Relaxed structures from a DFT study of N on O's site in amorphous In-Ga-Zn oxide (In:Ga:Zn = 4:2:3)

They can include metastable forms and reference structures, such as a clean host or a free molecule. Learned potentials proposed many of the starting structures, and made any amorphous part.

A periodic cell (Ga16In32NO95Zn24, charge -1), relaxed in HSE06:
168
Lattice="12.9333 0 0 0 12.9333 0 0 0 12.9333" pbc="T T T"
O 10.53 9.803 0.019
Zn 3.552 1.937 0.171
Zn 2.89 4.765 0.276
O 1.98 0.751 0.538
Zn 9.897 1.204 0.519
Ga 11.34 8.217 0.506
O 5.188 0.902 0.616
O 0.203 8.671 0.683
Zn 8.817 10.65 0.714
Ga 6.909 1.509 0.774
O 1.36 5.785 0.788
In 11.645 11.477 1.03
O 6.998 3.274 1.076
O 8.875 5.647 1.223
O 9.728 12.339 1.266
Zn 5.457 4.38 1.384
Zn 1.837 7.569 1.42
O 6.529 8.301 1.359
In 3.481 10.239 1.408
O 0.117 2.54 1.535
O 3.709 3.461 1.559
O 3.682 8.15 1.625
O 11.734 4.961 1.851
O 9.81 2.578 1.956
Zn 7.52 6.842 2.126
O 10.59 7.744 2.103
Ga 11.524 3.144 2.244
Zn 1.048 0.901 2.252
Zn 5.264 12.832 2.269
O 7.196 0.66 2.416
Ga 10.321 5.994 2.385
O 5.199 10.89 2.403
O 8.159 10.533 2.503
O 12.586 12.606 2.459
Zn 0.573 5.391 2.552
In 8.205 3.881 2.657
O 6.571 5.29 2.769
Ga 6.651 9.461 2.774
O 11.337 10.225 2.786
Zn 0.194 9.108 2.854
O 1.98 10.155 2.873
Ga 8.373 12.319 3.006
O 0.956 7.228 3.198
In 3.206 3.354 3.581
O 7.95 8.056 3.555
Zn 4.123 8.032 3.736
In 9.822 9 3.739
O 1.944 1.685 3.775
O 9.626 5.224 3.908
O 11.633 2.693 4.015
O 1.414 4.404 4
O 3.843 6.066 3.985
O 4.751 0.31 4.125
O 9.827 12.755 4.062
O 5.138 3.294 4.202
In 11.993 11.736 4.238
Zn 6.257 1.631 4.443
O 5.679 9.215 4.39
O 8.042 2.748 4.462
In 9.909 1.807 4.577
In 5.616 5.227 4.631
Zn 0.461 2.743 4.693
O 7.351 12.138 4.705
O 12.841 9.726 4.783
In 1.978 6.358 4.941
O 10.985 7.491 4.871
In 1.917 10.211 5.005
In 5.479 11.31 4.955
In 2.845 0.435 5.235
O 0.988 12.256 5.187
O 2.947 8.344 5.305
Ga 10.336 5.893 5.534
Zn 7.242 8.218 5.489
N 9.016 9.625 5.605
O 3.518 11.381 5.657
O 6.696 6.319 5.869
Ga 12.209 8.429 5.889
In 9.113 11.668 5.934
O 3.306 2.252 6.124
O 11.248 12.236 6.129
O 11.615 4.836 6.331
O 0.608 7.253 6.259
O 6.349 1.8 6.46
O 0.145 1.981 6.523
O 9.784 2.126 6.639
Zn 7.971 2.924 6.615
O 2.073 4.936 6.705
O 9.432 6.539 7.076
In 0.1 12.772 7.073
Ga 4.786 2.551 7.187
Zn 1.719 2.997 7.153
Zn 2.739 8.354 7.274
O 1.582 10.016 7.29
O 5.594 11.385 7.258
O 4.828 4.403 7.362
In 9.47 8.714 7.421
In 11.512 3.057 7.523
O 7.091 8.565 7.517
O 11.582 9.091 7.466
Zn 6.532 0.15 7.596
O 2.193 0.151 7.608
Zn 6.525 5.57 7.619
In 0.215 5.782 7.615
O 8.379 12.529 7.638
In 3.248 11.279 7.829
O 7.656 4.051 8.127
Ga 5.884 9.761 8.118
Ga 3.314 5.097 8.167
Zn 9.567 0.891 8.297
O 2.41 6.842 8.403
O 4.062 9.407 8.387
O 4.924 1.222 8.571
O 0.227 3.956 8.615
Ga 10.018 5.788 8.679
O 2.718 3.091 8.84
In 0.112 9.768 8.807
O 10.236 3.992 8.924
O 11.677 6.569 8.856
O 12.654 11.802 8.887
O 11.216 1.497 9.145
O 5.943 6.408 9.222
In 2.765 1.08 9.39
O 9.04 9.051 9.402
O 8.181 1.57 9.683
Ga 7.932 3.435 9.838
In 7.364 7.791 9.82
O 6.178 9.615 9.95
O 3.058 11.668 9.965
O 3.347 5.277 10.088
O 8.963 6.385 10.053
O 1.612 8.964 10.234
In 1.444 4.143 10.319
Ga 2.385 7.11 10.269
In 5.636 1.401 10.543
Zn 12.057 7.28 10.548
In 11.958 12.899 10.518
O 11.927 9.25 10.586
O 9.925 12.155 10.584
O 0.973 0.95 10.709
In 10.838 3.026 10.685
O 6.207 3.409 10.659
In 3.629 9.765 10.693
O 6.615 12.472 10.737
Ga 8.377 0.148 10.915
In 5.335 5.352 10.875
O 0.859 6.233 10.87
In 9.98 10.076 10.87
O 3.747 1.071 11.244
O 9.013 3.859 11.332
O 3.81 7.759 11.274
Ga 6.434 10.724 11.399
O 12.513 3.878 11.556
O 6.921 6.813 11.792
In 2.075 12.405 11.833
Zn 0.586 9.713 11.916
O 8.12 10.408 11.938
O 11.33 1.436 12.077
O 2.225 3.33 12.077
In 8.857 5.818 12.054
O 12.786 11.65 12.155
O 11.109 6.754 12.289
O 5.036 10.032 12.362
O 8.192 1.049 12.494
In 0.49 2.149 12.501
Zn 12.738 5.533 12.581
O 2.418 10.501 12.562
O 4.689 5.558 12.888
In 5.148 7.736 12.911
